Relaxed surfaces of Fe2Ga (Pnma)

Miller indices refer to the conventional cell with roughly a = 5.5 Å, b = 3.3 Å, c = 8.4 Å. A slab's termination, or an adsorbate's site, needn't be the most stable one. Unless it was free, the lattice is the bulk crystal's, which may come from another functional.

A (013) slab (48 Fe and 24 Ga atoms, net moment 124.7 μB), relaxed in r2SCAN:
72
Lattice="5.4669 0 0 0 12.9149 0 0 0 24.8708" pbc="T T F"
Ga 0.749 3.901 6.873
Ga 4.69 6.115 6.907
Ga 1.984 10.358 6.873
Ga 3.51 12.573 6.907
Fe 2.143 1.757 7.121
Fe 0.59 8.214 7.121
Fe 4.816 1.788 7.245
Fe 3.389 3.914 7.225
Fe 2.041 6.086 7.216
Fe 3.384 8.246 7.245
Fe 4.812 10.371 7.225
Fe 0.693 12.544 7.216
Ga 0.808 1.417 9.242
Fe 3.397 1.427 9.215
Fe 0.609 5.708 9.176
Fe 3.39 5.785 9.241
Ga 1.926 7.875 9.242
Fe 4.803 7.884 9.215
Fe 2.125 12.166 9.176
Fe 4.811 12.242 9.241
Fe 2.042 3.634 9.275
Ga 4.701 3.61 9.3
Fe 0.692 10.092 9.275
Ga 3.499 10.067 9.3
Fe 0.63 3.195 11.345
Ga 1.934 5.375 11.329
Fe 4.796 5.362 11.339
Fe 2.104 9.652 11.345
Ga 0.799 11.832 11.329
Fe 3.404 11.819 11.339
Fe 2.058 1.109 11.415
Ga 4.659 1.101 11.386
Fe 3.353 3.277 11.424
Fe 0.675 7.567 11.415
Ga 3.542 7.559 11.386
Fe 4.847 9.735 11.424
Fe 0.62 0.699 13.447
Fe 2.114 7.157 13.447
Fe 3.363 0.782 13.525
Ga 1.925 2.875 13.485
Fe 4.792 2.867 13.456
Fe 0.671 5.072 13.531
Ga 3.533 5.059 13.542
Fe 4.837 7.239 13.525
Ga 0.808 9.332 13.485
Fe 3.408 9.324 13.456
Fe 2.063 11.53 13.531
Ga 4.667 11.516 13.542
Fe 4.775 0.342 15.595
Ga 1.968 0.366 15.571
Ga 3.541 2.559 15.629
Fe 2.077 4.649 15.63
Ga 0.766 6.824 15.571
Fe 3.425 6.799 15.595
Ga 4.659 9.016 15.629
Fe 0.656 11.106 15.63
Fe 0.664 2.55 15.656
Fe 4.858 4.725 15.695
Fe 2.07 9.007 15.656
Fe 3.342 11.183 15.695
Fe 0.655 0.062 17.645
Fe 2.083 2.188 17.626
Fe 2.078 6.52 17.645
Fe 0.65 8.645 17.626
Fe 4.877 2.22 17.75
Fe 3.426 4.348 17.655
Fe 3.324 8.677 17.75
Fe 4.774 10.805 17.655
Ga 3.482 0.076 17.998
Ga 0.776 4.319 17.964
Ga 4.718 6.533 17.998
Ga 1.957 10.776 17.964

A (210) slab (48 Fe and 24 Ga atoms, net moment 125.6 μB), relaxed in r2SCAN:
72
Lattice="8.4061 0 0 0 8.5213 0 0 0 24.812" pbc="T T F"
Ga 3.506 1.641 6.834
Ga 0.697 5.901 6.834
Ga 7.675 3.62 7.014
Ga 4.935 7.881 7.014
Fe 2.016 3.743 7.196
Fe 4.928 3.737 7.22
Fe 2.187 8.004 7.196
Fe 7.681 7.998 7.22
Fe 6.278 1.523 7.286
Fe 0.709 1.574 7.282
Fe 3.495 5.835 7.282
Fe 6.331 5.783 7.286
Fe 7.662 1.948 9.245
Fe 2.196 1.978 9.187
Ga 3.45 4.159 9.221
Fe 2.007 6.238 9.187
Fe 4.947 6.209 9.245
Ga 0.753 8.42 9.221
Ga 4.899 1.862 9.343
Fe 0.715 4.04 9.258
Fe 6.273 4.034 9.257
Ga 7.71 6.123 9.343
Fe 3.488 8.3 9.258
Fe 6.336 8.295 9.257
Fe 2.057 0.229 11.329
Ga 0.741 2.394 11.256
Fe 2.146 4.49 11.329
Ga 3.462 6.655 11.256
Ga 7.667 0.113 11.433
Fe 4.952 0.198 11.355
Fe 3.46 2.312 11.383
Fe 6.364 2.286 11.393
Ga 4.942 4.373 11.433
Fe 7.657 4.458 11.355
Fe 6.245 6.547 11.393
Fe 0.744 6.572 11.383
Ga 3.464 0.641 13.379
Fe 2.042 2.728 13.419
Fe 4.947 2.702 13.429
Ga 0.739 4.902 13.379
Fe 2.161 6.988 13.419
Fe 7.663 6.963 13.429
Fe 6.26 0.524 13.483
Fe 0.749 0.556 13.457
Fe 3.454 4.816 13.457
Fe 6.349 4.785 13.483
Ga 7.665 2.62 13.556
Ga 4.944 6.881 13.556
Ga 3.507 3.152 15.469
Ga 0.696 7.413 15.469
Ga 4.956 0.855 15.591
Fe 2.133 0.98 15.555
Fe 7.691 0.974 15.554
Fe 6.21 3.036 15.625
Fe 0.744 3.066 15.567
Ga 7.653 5.116 15.591
Fe 2.07 5.241 15.555
Fe 4.918 5.235 15.554
Fe 3.459 7.326 15.567
Fe 6.399 7.297 15.625
Fe 7.698 3.44 17.53
Fe 2.128 3.491 17.526
Fe 4.912 7.701 17.53
Fe 2.075 7.752 17.526
Fe 3.478 1.277 17.592
Fe 6.39 1.271 17.616
Fe 0.725 5.537 17.592
Fe 6.219 5.531 17.616
Ga 0.732 1.394 17.798
Ga 3.472 5.654 17.798
Ga 4.9 3.373 17.978
Ga 7.709 7.634 17.978

A (101) slab (24 Fe and 12 Ga atoms, net moment 61.9 μB), relaxed in r2SCAN:
36
Lattice="3.2683 0 0 0 10.0274 0 0 0 27.3344" pbc="T T F"
Ga 0.817 7.978 7.163
Fe 2.451 9.877 7.507
Ga 0.817 1.782 7.767
Fe 2.451 3.67 8.173
Fe 0.817 5.64 8.341
Fe 2.451 7.481 8.97
Fe 0.817 9.548 9.295
Fe 2.451 1.366 9.749
Fe 0.817 3.258 10.022
Ga 2.451 5.185 10.259
Fe 0.817 7.061 10.813
Ga 2.451 8.958 11.121
Ga 0.817 1.048 11.66
Fe 2.451 2.965 11.95
Ga 0.817 4.844 12.426
Fe 2.451 6.758 12.705
Fe 0.817 8.658 13.033
Fe 2.451 0.501 13.523
Fe 0.817 2.48 13.812
Fe 2.451 4.35 14.301
Fe 0.817 6.25 14.629
Ga 2.451 8.164 14.908
Fe 0.817 0.015 15.384
Ga 2.451 1.932 15.674
Ga 0.817 4.05 16.214
Fe 2.451 5.947 16.522
Ga 0.817 7.823 17.075
Fe 2.451 9.75 17.312
Fe 0.817 1.614 17.586
Fe 2.451 3.46 18.039
Fe 0.817 5.527 18.364
Fe 2.451 7.368 18.993
Fe 0.817 9.338 19.161
Ga 2.451 1.199 19.568
Fe 0.817 3.131 19.827
Ga 2.451 5.029 20.172

A (012) slab (40 Fe and 20 Ga atoms, net moment 104.3 μB), relaxed in r2SCAN with the first 24 atoms held:
60
Lattice="5.4669 0 0 0 10.6484 0 0 0 26.6298" pbc="T T F"
Fe 0.628 1.108 10.94
Fe 3.361 1.207 11.017
Fe 2.064 9.731 11.435
Ga 4.661 9.721 11.427
Ga 0.806 7.564 11.82
Fe 3.403 7.553 11.812
Fe 2.106 5.429 12.23
Fe 4.839 5.528 12.307
Fe 0.67 3.404 12.725
Ga 3.539 3.393 12.717
Ga 1.927 1.236 13.11
Fe 4.797 1.226 13.102
Fe 0.628 9.75 13.52
Fe 3.361 9.849 13.597
Fe 2.064 7.725 14.015
Ga 4.661 7.714 14.007
Fe 3.403 5.547 14.392
Ga 0.806 5.557 14.4
Fe 2.106 3.423 14.81
Fe 4.839 3.521 14.887
Fe 0.67 1.398 15.305
Ga 3.539 1.387 15.297
Ga 1.927 9.878 15.69
Fe 4.797 9.868 15.682
Ga 3.51 7.261 7.343
Fe 2.11 9.362 7.272
Fe 4.86 9.37 7.295
Ga 1.975 5.125 7.713
Fe 0.694 7.331 7.655
Fe 4.815 5.185 8.054
Fe 0.593 3.088 8.432
Fe 3.368 3.172 8.536
Ga 4.656 1.04 8.575
Fe 2.059 1.028 8.879
Fe 3.414 9.534 9.27
Ga 0.767 9.579 9.321
Fe 2.123 7.425 9.647
Fe 4.819 7.486 9.697
Fe 0.684 5.406 10.126
Ga 3.496 5.389 10.146
Fe 4.795 3.232 10.533
Ga 1.924 3.243 10.556
Fe 0.646 7.761 16.135
Fe 3.342 7.851 16.186
Fe 2.057 5.723 16.582
Ga 4.666 5.717 16.552
Ga 0.763 3.559 16.995
Fe 3.409 3.566 16.981
Fe 2.096 1.452 17.338
Fe 4.817 1.521 17.408
Fe 0.646 10.157 17.907
Ga 3.494 10.047 18.04
Fe 4.788 7.915 18.174
Ga 1.933 7.962 18.475
Fe 0.643 5.816 18.596
Fe 3.339 5.897 18.662
Fe 2.116 3.802 19.071
Fe 3.374 1.676 19.318
Ga 4.708 3.868 19.422
Ga 0.763 1.682 19.503

A (210) slab with O added as an adsorbate (32 Fe, 16 Ga and 1 O atoms, net moment 78.3 μB), relaxed in RPBE with the first 24 atoms held:
49
Lattice="8.3733 0 0 0 8.7132 0 0 0 20.7539" pbc="T T F"
Ga 3.464 1.626 5.58
Ga 0.723 5.983 5.58
Ga 7.627 3.595 5.755
Ga 4.933 7.952 5.755
Fe 4.897 3.729 6.04
Fe 2.001 3.753 5.992
Fe 2.186 8.11 5.992
Fe 7.663 8.086 6.04
Fe 0.723 1.537 6.052
Fe 6.261 1.452 6.072
Fe 6.299 5.808 6.072
Fe 3.464 5.894 6.052
Fe 7.642 1.942 8.035
Fe 2.191 1.985 7.991
Fe 0.693 4.103 8.032
Ga 3.401 4.221 8.038
Fe 1.995 6.342 7.991
Fe 4.918 6.298 8.035
Fe 3.493 8.459 8.032
Ga 0.786 8.577 8.038
Fe 6.277 4.069 8.063
Fe 6.283 8.425 8.063
Ga 4.911 1.871 8.16
Ga 7.649 6.227 8.16
Ga 0.717 2.484 10.109
Ga 3.452 6.848 10.121
Ga 7.6 0.131 10.212
Fe 4.889 0.248 10.183
Fe 2.071 0.284 10.24
Fe 3.458 2.421 10.208
Fe 6.373 2.372 10.245
Ga 4.97 4.506 10.208
Fe 2.106 4.637 10.169
Fe 7.663 4.602 10.191
Fe 0.73 6.751 10.221
Fe 6.202 6.734 10.283
Fe 6.179 0.616 12.214
Fe 2.103 2.843 12.193
Fe 4.928 2.851 12.202
Fe 3.456 4.977 12.197
Fe 6.377 4.986 12.238
Fe 0.633 0.706 12.271
Fe 2.112 7.215 12.278
Fe 7.651 7.193 12.295
Ga 3.545 0.767 12.437
Ga 0.726 4.998 12.395
Ga 7.59 2.761 12.67
Ga 4.909 7.076 12.66
O 0.708 7.892 13.367

A (210) slab with O added as an adsorbate (32 Fe, 16 Ga and 1 O atoms, net moment 78.2 μB), relaxed in RPBE with the first 24 atoms held:
49
Lattice="8.3733 0 0 0 8.7132 0 0 0 20.7539" pbc="T T F"
Ga 3.464 1.626 5.58
Ga 0.723 5.983 5.58
Ga 7.627 3.595 5.755
Ga 4.933 7.952 5.755
Fe 4.897 3.729 6.04
Fe 2.001 3.753 5.992
Fe 2.186 8.11 5.992
Fe 7.663 8.086 6.04
Fe 0.723 1.537 6.052
Fe 6.261 1.452 6.072
Fe 6.299 5.808 6.072
Fe 3.464 5.894 6.052
Fe 7.642 1.942 8.035
Fe 2.191 1.985 7.991
Fe 0.693 4.103 8.032
Ga 3.401 4.221 8.038
Fe 1.995 6.342 7.991
Fe 4.918 6.298 8.035
Fe 3.493 8.459 8.032
Ga 0.786 8.577 8.038
Fe 6.277 4.069 8.063
Fe 6.283 8.425 8.063
Ga 4.911 1.871 8.16
Ga 7.649 6.227 8.16
Ga 0.723 2.476 10.086
Ga 3.471 6.848 10.061
Ga 7.595 0.128 10.242
Fe 2.072 0.283 10.213
Fe 4.902 0.274 10.246
Fe 3.442 2.419 10.22
Fe 6.375 2.367 10.246
Ga 4.971 4.491 10.203
Fe 2.091 4.646 10.173
Fe 7.674 4.602 10.211
Fe 0.716 6.755 10.203
Fe 6.202 6.721 10.292
Fe 2.131 7.24 12.129
Fe 4.921 2.796 12.188
Fe 2.052 2.869 12.195
Fe 3.458 4.939 12.189
Fe 6.356 5.005 12.238
Fe 0.703 0.609 12.339
Fe 7.708 7.136 12.326
Fe 6.178 0.571 12.359
Ga 3.436 0.765 12.476
Ga 0.789 5.106 12.475
Ga 7.654 2.846 12.571
Ga 4.802 7.062 12.617
O 7.644 8.664 13.439

A (210) slab (32 Fe and 16 Ga atoms, net moment 78.2 μB), relaxed in RPBE with the first 24 atoms held:
48
Lattice="8.3733 0 0 0 8.7132 0 0 0 20.7539" pbc="T T F"
Ga 3.464 1.626 5.58
Ga 0.723 5.983 5.58
Ga 7.627 3.595 5.755
Ga 4.933 7.952 5.755
Fe 4.897 3.729 6.04
Fe 2.001 3.753 5.992
Fe 2.186 8.11 5.992
Fe 7.663 8.086 6.04
Fe 0.723 1.537 6.052
Fe 6.261 1.452 6.072
Fe 6.299 5.808 6.072
Fe 3.464 5.894 6.052
Fe 7.642 1.942 8.035
Fe 2.191 1.985 7.991
Fe 0.693 4.103 8.032
Ga 3.401 4.221 8.038
Fe 1.995 6.342 7.991
Fe 4.918 6.298 8.035
Fe 3.493 8.459 8.032
Ga 0.786 8.577 8.038
Fe 6.277 4.069 8.063
Fe 6.283 8.425 8.063
Ga 4.911 1.871 8.16
Ga 7.649 6.227 8.16
Ga 0.724 2.488 10.09
Ga 3.462 6.844 10.09
Ga 7.586 0.138 10.212
Fe 2.088 0.291 10.19
Fe 4.88 0.258 10.221
Fe 3.455 2.42 10.216
Ga 4.975 4.495 10.212
Fe 2.097 4.647 10.189
Fe 7.68 4.614 10.22
Fe 0.732 6.776 10.216
Fe 6.379 2.372 10.261
Fe 6.181 6.729 10.261
Fe 0.706 0.642 12.211
Fe 4.909 2.829 12.198
Fe 2.07 2.919 12.18
Fe 3.48 4.997 12.209
Fe 7.65 7.184 12.199
Fe 2.117 7.277 12.18
Fe 6.19 0.615 12.26
Fe 6.371 4.971 12.259
Ga 3.437 0.777 12.494
Ga 0.751 5.134 12.494
Ga 7.647 2.748 12.67
Ga 4.914 7.103 12.669
